Relaxed surfaces of Co3AsGe2 (Pnma)

Miller indices refer to the conventional cell with roughly a = 15.9 Å, b = 3.3 Å, c = 5.9 Å. A slab's termination, or an adsorbate's site, needn't be the most stable one. Unless it was free, the lattice is the bulk crystal's, which may come from another functional.

A (011) slab (12 As, 36 Co and 24 Ge atoms, net moment 5.8 μB), relaxed in r2SCAN:
72
Lattice="6.8185 0 0 0 15.7829 0 0 0 21.7647" pbc="T T F"
As 4.206 8.907 7.001
As 0.797 14.767 7.001
Ge 4.23 3.589 7.173
Ge 0.821 4.302 7.173
Ge 0.852 9.566 7.176
Ge 4.262 14.108 7.176
Co 2.226 2.659 7.989
Co 5.635 5.232 7.989
Co 5.61 10.472 7.981
Co 2.201 13.202 7.981
Co 2.286 7.921 8.059
Co 5.695 15.753 8.059
Co 6.227 2.669 8.189
Co 2.818 5.222 8.189
Co 6.193 7.945 8.176
Co 2.838 10.444 8.185
Co 6.247 13.23 8.185
Co 2.784 15.73 8.176
As 0.86 1.026 8.802
As 4.269 6.865 8.802
Ge 0.83 11.54 8.845
Ge 4.239 12.134 8.845
Ge 4.242 1.6 8.854
Ge 0.832 6.291 8.854
Ge 2.788 3.652 9.996
Ge 6.198 4.24 9.996
As 2.742 8.976 9.988
Ge 6.173 9.492 10.014
Ge 2.764 14.182 10.014
As 6.151 14.699 9.988
Co 0.812 2.604 10.754
Co 4.221 5.288 10.754
Co 0.859 7.898 10.821
Co 4.193 10.532 10.773
Co 0.783 13.142 10.773
Co 4.268 15.776 10.821
Co 1.259 0.007 10.944
Co 4.668 7.884 10.944
Co 4.744 2.641 10.992
Co 1.335 5.251 10.992
Co 1.306 10.495 11.011
Co 4.716 13.179 11.011
As 6.195 1.084 11.777
Ge 2.763 1.601 11.751
Ge 6.173 6.291 11.751
As 2.786 6.807 11.777
Ge 6.148 11.543 11.769
Ge 2.739 12.131 11.769
Ge 1.288 3.649 12.92
Ge 4.697 4.243 12.92
Ge 4.695 9.492 12.911
Ge 1.286 14.183 12.911
As 1.258 8.918 12.962
As 4.667 14.757 12.962
Co 2.743 0.053 13.588
Co 6.099 2.553 13.58
Co 2.689 5.339 13.58
Co 6.153 7.838 13.588
Co 2.709 10.561 13.576
Co 6.119 13.114 13.576
Co 6.65 0.03 13.706
Co 3.241 7.862 13.706
Co 3.326 2.581 13.784
Co 6.736 5.311 13.784
Co 6.711 10.551 13.776
Co 3.302 13.124 13.776
Ge 1.266 1.675 14.588
Ge 4.675 6.217 14.588
Ge 4.706 11.481 14.591
Ge 1.297 12.194 14.591
As 4.73 1.015 14.764
As 1.321 6.876 14.764

A (011) slab with H added as an adsorbate (12 As, 36 Co, 24 Ge and 1 H atoms, net moment 4.3 μB), relaxed in r2SCAN with the first 36 atoms held:
73
Lattice="6.8185 0 0 0 15.7829 0 0 0 21.7647" pbc="T T F"
As 4.206 8.907 5.751
As 0.797 14.767 5.751
Ge 4.23 3.589 5.923
Ge 0.821 4.302 5.923
Ge 0.852 9.566 5.926
Ge 4.262 14.108 5.926
Co 2.226 2.659 6.739
Co 5.635 5.232 6.739
Co 5.61 10.472 6.731
Co 2.201 13.202 6.731
Co 2.286 7.921 6.809
Co 5.695 15.753 6.809
Co 6.227 2.669 6.939
Co 2.818 5.222 6.939
Co 6.193 7.945 6.926
Co 2.838 10.444 6.935
Co 6.247 13.23 6.935
Co 2.784 15.73 6.926
As 0.86 1.026 7.552
Ge 4.242 1.6 7.604
Ge 0.832 6.291 7.604
As 4.269 6.865 7.552
Ge 0.83 11.54 7.595
Ge 4.239 12.134 7.595
Ge 2.788 3.652 8.746
Ge 6.198 4.24 8.746
As 2.742 8.976 8.738
As 6.151 14.699 8.738
Ge 6.173 9.492 8.764
Ge 2.764 14.182 8.764
Co 0.812 2.604 9.504
Co 4.221 5.288 9.504
Co 4.193 10.532 9.523
Co 0.783 13.142 9.523
Co 0.859 7.898 9.571
Co 4.268 15.776 9.571
Co 1.251 0.007 9.685
Co 4.745 2.641 9.748
Co 1.321 5.255 9.744
Co 4.663 7.886 9.697
Co 1.308 10.494 9.753
Co 4.726 13.17 9.778
As 6.201 1.08 10.537
Ge 2.757 1.602 10.5
Ge 6.171 6.328 10.539
As 2.778 6.791 10.533
Ge 6.159 11.516 10.547
Ge 2.736 12.135 10.509
Ge 4.671 9.462 11.613
Ge 1.283 3.664 11.678
Ge 4.702 4.258 11.678
As 1.246 8.902 11.662
Ge 1.264 14.182 11.665
As 4.659 14.743 11.734
Co 2.735 0.05 12.327
Co 6.096 2.56 12.327
Co 2.694 10.543 12.287
Co 6.102 13.08 12.338
Co 2.697 5.351 12.354
Co 6.629 0.03 12.472
Co 3.332 2.587 12.529
Co 6.737 5.346 12.543
Co 3.218 7.875 12.48
Co 6.17 7.918 12.504
Co 3.272 13.108 12.53
Co 6.651 10.48 12.642
Ge 1.265 1.669 13.328
Ge 4.653 11.461 13.317
Ge 1.281 12.159 13.323
Ge 4.703 6.262 13.355
As 4.722 1.023 13.518
As 1.338 6.859 13.567
H 6.292 9.167 13.564

A (011) slab with H added as an adsorbate (12 As, 36 Co, 24 Ge and 1 H atoms, net moment 6.1 μB), relaxed in r2SCAN with the first 36 atoms held:
73
Lattice="6.8185 0 0 0 15.7829 0 0 0 21.7647" pbc="T T F"
As 4.206 8.907 5.751
As 0.797 14.767 5.751
Ge 4.23 3.589 5.923
Ge 0.821 4.302 5.923
Ge 0.852 9.566 5.926
Ge 4.262 14.108 5.926
Co 2.226 2.659 6.739
Co 5.635 5.232 6.739
Co 5.61 10.472 6.731
Co 2.201 13.202 6.731
Co 2.286 7.921 6.809
Co 5.695 15.753 6.809
Co 6.227 2.669 6.939
Co 2.818 5.222 6.939
Co 6.193 7.945 6.926
Co 2.838 10.444 6.935
Co 6.247 13.23 6.935
Co 2.784 15.73 6.926
As 0.86 1.026 7.552
Ge 4.242 1.6 7.604
Ge 0.832 6.291 7.604
As 4.269 6.865 7.552
Ge 0.83 11.54 7.595
Ge 4.239 12.134 7.595
Ge 2.788 3.652 8.746
Ge 6.198 4.24 8.746
As 2.742 8.976 8.738
As 6.151 14.699 8.738
Ge 6.173 9.492 8.764
Ge 2.764 14.182 8.764
Co 0.812 2.604 9.504
Co 4.221 5.288 9.504
Co 4.193 10.532 9.523
Co 0.783 13.142 9.523
Co 0.859 7.898 9.571
Co 4.268 15.776 9.571
Co 1.253 0.008 9.684
Co 4.744 2.641 9.745
Co 4.67 7.893 9.725
Co 1.322 5.249 9.751
Co 1.302 10.493 9.759
Co 4.716 13.18 9.766
As 6.202 1.08 10.535
Ge 2.764 1.595 10.496
Ge 6.174 6.306 10.506
As 2.778 6.807 10.504
Ge 6.147 11.543 10.524
Ge 2.736 12.127 10.517
Ge 1.299 3.615 11.654
Ge 4.702 4.263 11.696
As 1.232 8.906 11.697
Ge 4.704 9.491 11.673
Ge 1.279 14.189 11.664
As 4.675 14.751 11.727
Co 2.749 0.052 12.324
Co 6.105 2.561 12.322
Co 2.676 5.328 12.328
Co 2.703 10.547 12.316
Co 6.119 13.103 12.337
Co 6.64 0.036 12.472
Co 3.332 2.58 12.531
Co 6.77 5.281 12.497
Co 6.143 7.836 12.45
Co 3.24 7.875 12.464
Co 6.705 10.542 12.532
Co 3.3 13.121 12.519
Ge 1.272 1.662 13.339
Ge 1.3 12.181 13.335
Ge 4.66 6.229 13.397
Ge 4.698 11.487 13.354
As 4.738 1.03 13.521
As 1.305 6.88 13.506
H 4.74 5.761 14.863

A (011) slab with H added as an adsorbate (12 As, 36 Co, 24 Ge and 1 H atoms, net moment 4.8 μB), relaxed in r2SCAN with the first 36 atoms held:
73
Lattice="6.8185 0 0 0 15.7829 0 0 0 21.7647" pbc="T T F"
As 4.206 8.907 5.751
As 0.797 14.767 5.751
Ge 4.23 3.589 5.923
Ge 0.821 4.302 5.923
Ge 0.852 9.566 5.926
Ge 4.262 14.108 5.926
Co 2.226 2.659 6.739
Co 5.635 5.232 6.739
Co 5.61 10.472 6.731
Co 2.201 13.202 6.731
Co 2.286 7.921 6.809
Co 5.695 15.753 6.809
Co 6.227 2.669 6.939
Co 2.818 5.222 6.939
Co 6.193 7.945 6.926
Co 2.838 10.444 6.935
Co 6.247 13.23 6.935
Co 2.784 15.73 6.926
As 0.86 1.026 7.552
Ge 4.242 1.6 7.604
Ge 0.832 6.291 7.604
As 4.269 6.865 7.552
Ge 0.83 11.54 7.595
Ge 4.239 12.134 7.595
Ge 2.788 3.652 8.746
Ge 6.198 4.24 8.746
As 2.742 8.976 8.738
As 6.151 14.699 8.738
Ge 6.173 9.492 8.764
Ge 2.764 14.182 8.764
Co 0.812 2.604 9.504
Co 4.221 5.288 9.504
Co 4.193 10.532 9.523
Co 0.783 13.142 9.523
Co 0.859 7.898 9.571
Co 4.268 15.776 9.571
Co 1.258 0.014 9.679
Co 4.752 2.638 9.748
Co 1.336 5.255 9.74
Co 4.664 7.882 9.682
Co 1.307 10.493 9.764
Co 4.719 13.181 9.763
As 6.216 1.08 10.55
Ge 2.762 1.617 10.503
Ge 6.17 6.289 10.499
As 2.795 6.81 10.537
Ge 6.147 11.544 10.521
Ge 2.736 12.131 10.517
Ge 1.284 3.642 11.639
Ge 1.272 14.209 11.65
Ge 4.704 4.243 11.675
As 1.269 8.92 11.723
Ge 4.69 9.478 11.658
As 4.689 14.739 11.717
Co 2.775 0.049 12.253
Co 2.694 5.328 12.329
Co 6.162 7.835 12.319
Co 2.714 10.569 12.327
Co 6.127 13.097 12.337
Co 6.113 2.57 12.402
Co 6.6 0.038 12.521
Co 6.743 5.304 12.535
Co 3.232 7.854 12.475
Co 6.712 10.542 12.522
Co 3.302 13.131 12.516
Co 3.325 2.609 12.561
Ge 1.327 1.61 13.314
Ge 4.687 6.225 13.336
Ge 4.702 11.475 13.33
Ge 1.296 12.199 13.323
As 4.637 0.98 13.542
As 1.321 6.865 13.518
H 2.537 2.709 13.993

A (011) slab with H added as an adsorbate (12 As, 36 Co, 24 Ge and 1 H atoms, net moment 5.9 μB), relaxed in r2SCAN with the first 36 atoms held:
73
Lattice="6.8185 0 0 0 15.7829 0 0 0 21.7647" pbc="T T F"
As 4.206 8.907 5.751
As 0.797 14.767 5.751
Ge 4.23 3.589 5.923
Ge 0.821 4.302 5.923
Ge 0.852 9.566 5.926
Ge 4.262 14.108 5.926
Co 2.226 2.659 6.739
Co 5.635 5.232 6.739
Co 5.61 10.472 6.731
Co 2.201 13.202 6.731
Co 2.286 7.921 6.809
Co 5.695 15.753 6.809
Co 6.227 2.669 6.939
Co 2.818 5.222 6.939
Co 6.193 7.945 6.926
Co 2.838 10.444 6.935
Co 6.247 13.23 6.935
Co 2.784 15.73 6.926
As 0.86 1.026 7.552
Ge 4.242 1.6 7.604
Ge 0.832 6.291 7.604
As 4.269 6.865 7.552
Ge 0.83 11.54 7.595
Ge 4.239 12.134 7.595
Ge 2.788 3.652 8.746
Ge 6.198 4.24 8.746
As 2.742 8.976 8.738
As 6.151 14.699 8.738
Ge 6.173 9.492 8.764
Ge 2.764 14.182 8.764
Co 0.812 2.604 9.504
Co 4.221 5.288 9.504
Co 4.193 10.532 9.523
Co 0.783 13.142 9.523
Co 0.859 7.898 9.571
Co 4.268 15.776 9.571
Co 1.262 0.003 9.734
Co 4.736 2.646 9.737
Co 4.661 7.886 9.697
Co 1.336 5.252 9.752
Co 1.309 10.5 9.76
Co 4.714 13.178 9.758
As 6.182 1.099 10.514
Ge 2.768 1.599 10.528
Ge 6.165 6.285 10.491
As 2.798 6.8 10.535
Ge 6.148 11.551 10.521
Ge 2.741 12.134 10.524
Ge 1.302 3.645 11.663
Ge 4.696 4.236 11.661
As 1.259 8.971 11.695
Ge 4.7 9.498 11.662
Ge 1.294 14.171 11.672
As 4.653 14.755 11.702
Co 6.108 2.556 12.331
Co 6.173 7.838 12.339
Co 2.719 10.567 12.339
Co 6.116 13.117 12.328
Co 6.669 0.025 12.443
Co 2.733 0.053 12.377
Co 2.715 5.329 12.358
Co 6.705 5.278 12.523
Co 3.227 7.876 12.483
Co 6.705 10.561 12.533
Co 3.3 13.123 12.537
Co 3.326 2.588 12.563
Ge 4.679 6.237 13.324
Ge 1.276 1.685 13.36
As 1.299 6.841 13.429
Ge 4.71 11.492 13.361
Ge 1.299 12.185 13.363
As 4.739 1.017 13.505
H 1.258 7.208 14.895

A (011) slab with Cl added as an adsorbate (12 As, 1 Cl, 36 Co and 24 Ge atoms, net moment 5.9 μB), relaxed in r2SCAN with the first 36 atoms held:
73
Lattice="6.8185 0 0 0 15.7829 0 0 0 21.7647" pbc="T T F"
As 4.206 8.907 5.751
As 0.797 14.767 5.751
Ge 4.23 3.589 5.923
Ge 0.821 4.302 5.923
Ge 0.852 9.566 5.926
Ge 4.262 14.108 5.926
Co 2.226 2.659 6.739
Co 5.635 5.232 6.739
Co 5.61 10.472 6.731
Co 2.201 13.202 6.731
Co 2.286 7.921 6.809
Co 5.695 15.753 6.809
Co 6.227 2.669 6.939
Co 2.818 5.222 6.939
Co 6.193 7.945 6.926
Co 2.838 10.444 6.935
Co 6.247 13.23 6.935
Co 2.784 15.73 6.926
As 0.86 1.026 7.552
Ge 4.242 1.6 7.604
Ge 0.832 6.291 7.604
As 4.269 6.865 7.552
Ge 0.83 11.54 7.595
Ge 4.239 12.134 7.595
Ge 2.788 3.652 8.746
Ge 6.198 4.24 8.746
As 2.742 8.976 8.738
As 6.151 14.699 8.738
Ge 6.173 9.492 8.764
Ge 2.764 14.182 8.764
Co 0.812 2.604 9.504
Co 4.221 5.288 9.504
Co 4.193 10.532 9.523
Co 0.783 13.142 9.523
Co 0.859 7.898 9.571
Co 4.268 15.776 9.571
Co 1.25 0.007 9.686
Co 4.746 2.639 9.743
Co 1.325 5.245 9.736
Co 4.668 7.893 9.745
Co 1.303 10.494 9.768
Co 4.711 13.18 9.776
As 6.206 1.09 10.539
Ge 2.758 1.604 10.494
Ge 6.176 6.292 10.526
As 2.767 6.786 10.515
Ge 6.147 11.535 10.51
Ge 2.735 12.121 10.512
Ge 1.282 3.649 11.672
Ge 4.697 4.242 11.665
As 1.239 8.921 11.703
Ge 4.688 9.508 11.66
Ge 1.272 14.186 11.667
As 4.679 14.782 11.723
Co 2.737 0.057 12.314
Co 6.096 2.557 12.339
Co 2.685 5.346 12.332
Co 2.699 10.565 12.337
Co 6.097 13.117 12.337
Co 6.131 7.843 12.374
Co 3.253 7.873 12.442
Co 6.645 0.038 12.472
Co 3.329 2.581 12.53
Co 6.681 10.544 12.534
Co 3.333 13.141 12.52
Co 6.726 5.307 12.561
Ge 1.269 1.67 13.341
Ge 1.269 12.176 13.333
Ge 4.675 6.208 13.35
Ge 4.697 11.429 13.379
As 4.728 1.026 13.529
As 1.324 6.869 13.506
Cl 1.577 12.93 15.369

A (011) slab with Cl added as an adsorbate (12 As, 1 Cl, 36 Co and 24 Ge atoms, net moment 6 μB), relaxed in r2SCAN with the first 36 atoms held:
73
Lattice="6.8185 0 0 0 15.7829 0 0 0 21.7647" pbc="T T F"
As 4.206 8.907 5.751
As 0.797 14.767 5.751
Ge 4.23 3.589 5.923
Ge 0.821 4.302 5.923
Ge 0.852 9.566 5.926
Ge 4.262 14.108 5.926
Co 2.226 2.659 6.739
Co 5.635 5.232 6.739
Co 5.61 10.472 6.731
Co 2.201 13.202 6.731
Co 2.286 7.921 6.809
Co 5.695 15.753 6.809
Co 6.227 2.669 6.939
Co 2.818 5.222 6.939
Co 6.193 7.945 6.926
Co 2.838 10.444 6.935
Co 6.247 13.23 6.935
Co 2.784 15.73 6.926
As 0.86 1.026 7.552
Ge 4.242 1.6 7.604
Ge 0.832 6.291 7.604
As 4.269 6.865 7.552
Ge 0.83 11.54 7.595
Ge 4.239 12.134 7.595
Ge 2.788 3.652 8.746
Ge 6.198 4.24 8.746
As 2.742 8.976 8.738
As 6.151 14.699 8.738
Ge 6.173 9.492 8.764
Ge 2.764 14.182 8.764
Co 0.812 2.604 9.504
Co 4.221 5.288 9.504
Co 4.193 10.532 9.523
Co 0.783 13.142 9.523
Co 0.859 7.898 9.571
Co 4.268 15.776 9.571
Co 1.253 0.008 9.683
Co 4.746 2.638 9.742
Co 1.322 5.249 9.75
Co 4.669 7.891 9.734
Co 1.303 10.494 9.756
Co 4.717 13.18 9.766
As 6.203 1.077 10.537
Ge 2.763 1.594 10.496
Ge 6.176 6.307 10.51
As 2.775 6.805 10.507
Ge 6.148 11.544 10.524
Ge 2.737 12.128 10.516
Ge 1.298 3.613 11.661
Ge 4.699 4.241 11.675
As 1.228 8.917 11.689
Ge 4.702 9.493 11.674
Ge 1.277 14.189 11.663
As 4.674 14.748 11.727
Co 2.748 0.05 12.322
Co 6.102 2.554 12.324
Co 2.677 5.327 12.344
Co 2.703 10.551 12.314
Co 6.118 13.102 12.339
Co 6.149 7.841 12.448
Co 6.638 0.033 12.476
Co 3.33 2.576 12.533
Co 6.762 5.277 12.508
Co 3.224 7.883 12.466
Co 6.7 10.544 12.536
Co 3.297 13.121 12.52
Ge 1.272 1.655 13.343
Ge 4.662 6.248 13.337
Ge 1.298 12.181 13.334
Ge 4.695 11.489 13.354
As 4.733 1.022 13.522
As 1.298 6.889 13.508
Cl 4.863 5.613 15.418

A (011) slab with Cl added as an adsorbate (12 As, 1 Cl, 36 Co and 24 Ge atoms, net moment 6.3 μB), relaxed in r2SCAN with the first 36 atoms held:
73
Lattice="6.8185 0 0 0 15.7829 0 0 0 21.7647" pbc="T T F"
As 4.206 8.907 5.751
As 0.797 14.767 5.751
Ge 4.23 3.589 5.923
Ge 0.821 4.302 5.923
Ge 0.852 9.566 5.926
Ge 4.262 14.108 5.926
Co 2.226 2.659 6.739
Co 5.635 5.232 6.739
Co 5.61 10.472 6.731
Co 2.201 13.202 6.731
Co 2.286 7.921 6.809
Co 5.695 15.753 6.809
Co 6.227 2.669 6.939
Co 2.818 5.222 6.939
Co 6.193 7.945 6.926
Co 2.838 10.444 6.935
Co 6.247 13.23 6.935
Co 2.784 15.73 6.926
As 0.86 1.026 7.552
Ge 4.242 1.6 7.604
Ge 0.832 6.291 7.604
As 4.269 6.865 7.552
Ge 0.83 11.54 7.595
Ge 4.239 12.134 7.595
Ge 2.788 3.652 8.746
Ge 6.198 4.24 8.746
As 2.742 8.976 8.738
As 6.151 14.699 8.738
Ge 6.173 9.492 8.764
Ge 2.764 14.182 8.764
Co 0.812 2.604 9.504
Co 4.221 5.288 9.504
Co 4.193 10.532 9.523
Co 0.783 13.142 9.523
Co 0.859 7.898 9.571
Co 4.268 15.776 9.571
Co 1.267 0.011 9.746
Co 4.737 2.646 9.728
Co 1.335 5.25 9.75
Co 4.648 7.879 9.696
Co 1.31 10.493 9.769
Co 4.71 13.177 9.756
As 6.179 1.102 10.513
Ge 6.166 6.297 10.495
Ge 6.145 11.547 10.518
Ge 2.739 12.133 10.53
Ge 2.776 1.625 10.57
As 2.795 6.783 10.576
Ge 1.22 3.65 11.616
Ge 4.659 4.228 11.614
As 1.266 8.938 11.721
Ge 4.669 9.487 11.664
Ge 1.291 14.18 11.669
As 4.631 14.758 11.689
Co 6.061 2.533 12.331
Co 6.161 7.859 12.293
Co 6.106 13.119 12.314
Co 2.726 0.084 12.406
Co 2.705 10.573 12.353
Co 6.625 15.78 12.431
Co 2.642 5.269 12.463
Co 6.699 5.313 12.543
Co 3.199 7.84 12.513
Co 6.697 10.552 12.525
Co 3.284 13.133 12.548
Co 3.263 2.634 12.718
Ge 1.192 1.648 13.286
Ge 4.702 6.275 13.271
Ge 4.704 11.492 13.336
Ge 1.275 12.196 13.347
As 4.715 0.992 13.528
As 1.275 6.904 13.529
Cl 3.091 4.084 14.494

A (011) slab with Cl added as an adsorbate (12 As, 1 Cl, 36 Co and 24 Ge atoms, net moment 5.9 μB), relaxed in r2SCAN with the first 36 atoms held:
73
Lattice="6.8185 0 0 0 15.7829 0 0 0 21.7647" pbc="T T F"
As 4.206 8.907 5.751
As 0.797 14.767 5.751
Ge 4.23 3.589 5.923
Ge 0.821 4.302 5.923
Ge 0.852 9.566 5.926
Ge 4.262 14.108 5.926
Co 2.226 2.659 6.739
Co 5.635 5.232 6.739
Co 5.61 10.472 6.731
Co 2.201 13.202 6.731
Co 2.286 7.921 6.809
Co 5.695 15.753 6.809
Co 6.227 2.669 6.939
Co 2.818 5.222 6.939
Co 6.193 7.945 6.926
Co 2.838 10.444 6.935
Co 6.247 13.23 6.935
Co 2.784 15.73 6.926
As 0.86 1.026 7.552
Ge 4.242 1.6 7.604
Ge 0.832 6.291 7.604
As 4.269 6.865 7.552
Ge 0.83 11.54 7.595
Ge 4.239 12.134 7.595
Ge 2.788 3.652 8.746
Ge 6.198 4.24 8.746
As 2.742 8.976 8.738
As 6.151 14.699 8.738
Ge 6.173 9.492 8.764
Ge 2.764 14.182 8.764
Co 0.812 2.604 9.504
Co 4.221 5.288 9.504
Co 4.193 10.532 9.523
Co 0.783 13.142 9.523
Co 0.859 7.898 9.571
Co 4.268 15.776 9.571
Co 1.254 0.007 9.681
Co 4.749 2.622 9.728
Co 4.68 7.875 9.676
Co 1.345 5.262 9.758
Co 1.308 10.489 9.765
Co 4.717 13.18 9.766
As 6.206 1.074 10.538
Ge 2.758 1.6 10.5
Ge 6.175 6.297 10.52
Ge 6.152 11.541 10.516
Ge 2.736 12.131 10.518
As 2.807 6.828 10.586
Ge 4.682 4.197 11.583
Ge 4.678 9.464 11.59
Ge 1.274 3.653 11.668
Ge 1.276 14.197 11.651
As 4.661 14.756 11.732
As 1.261 8.883 11.751
Co 2.738 0.057 12.334
Co 6.086 2.552 12.327
Co 2.704 10.547 12.317
Co 6.116 13.112 12.322
Co 2.687 5.32 12.353
Co 6.124 7.835 12.403
Co 6.63 0.029 12.481
Co 3.317 2.58 12.544
Co 6.692 5.29 12.538
Co 6.712 10.541 12.515
Co 3.295 13.115 12.529
Co 3.253 7.85 12.579
Ge 1.251 1.671 13.336
Ge 4.703 11.454 13.278
Ge 1.286 12.208 13.316
Ge 4.655 6.021 13.421
As 4.723 1.028 13.53
As 1.271 6.796 13.568
Cl 4.501 8.187 14.6
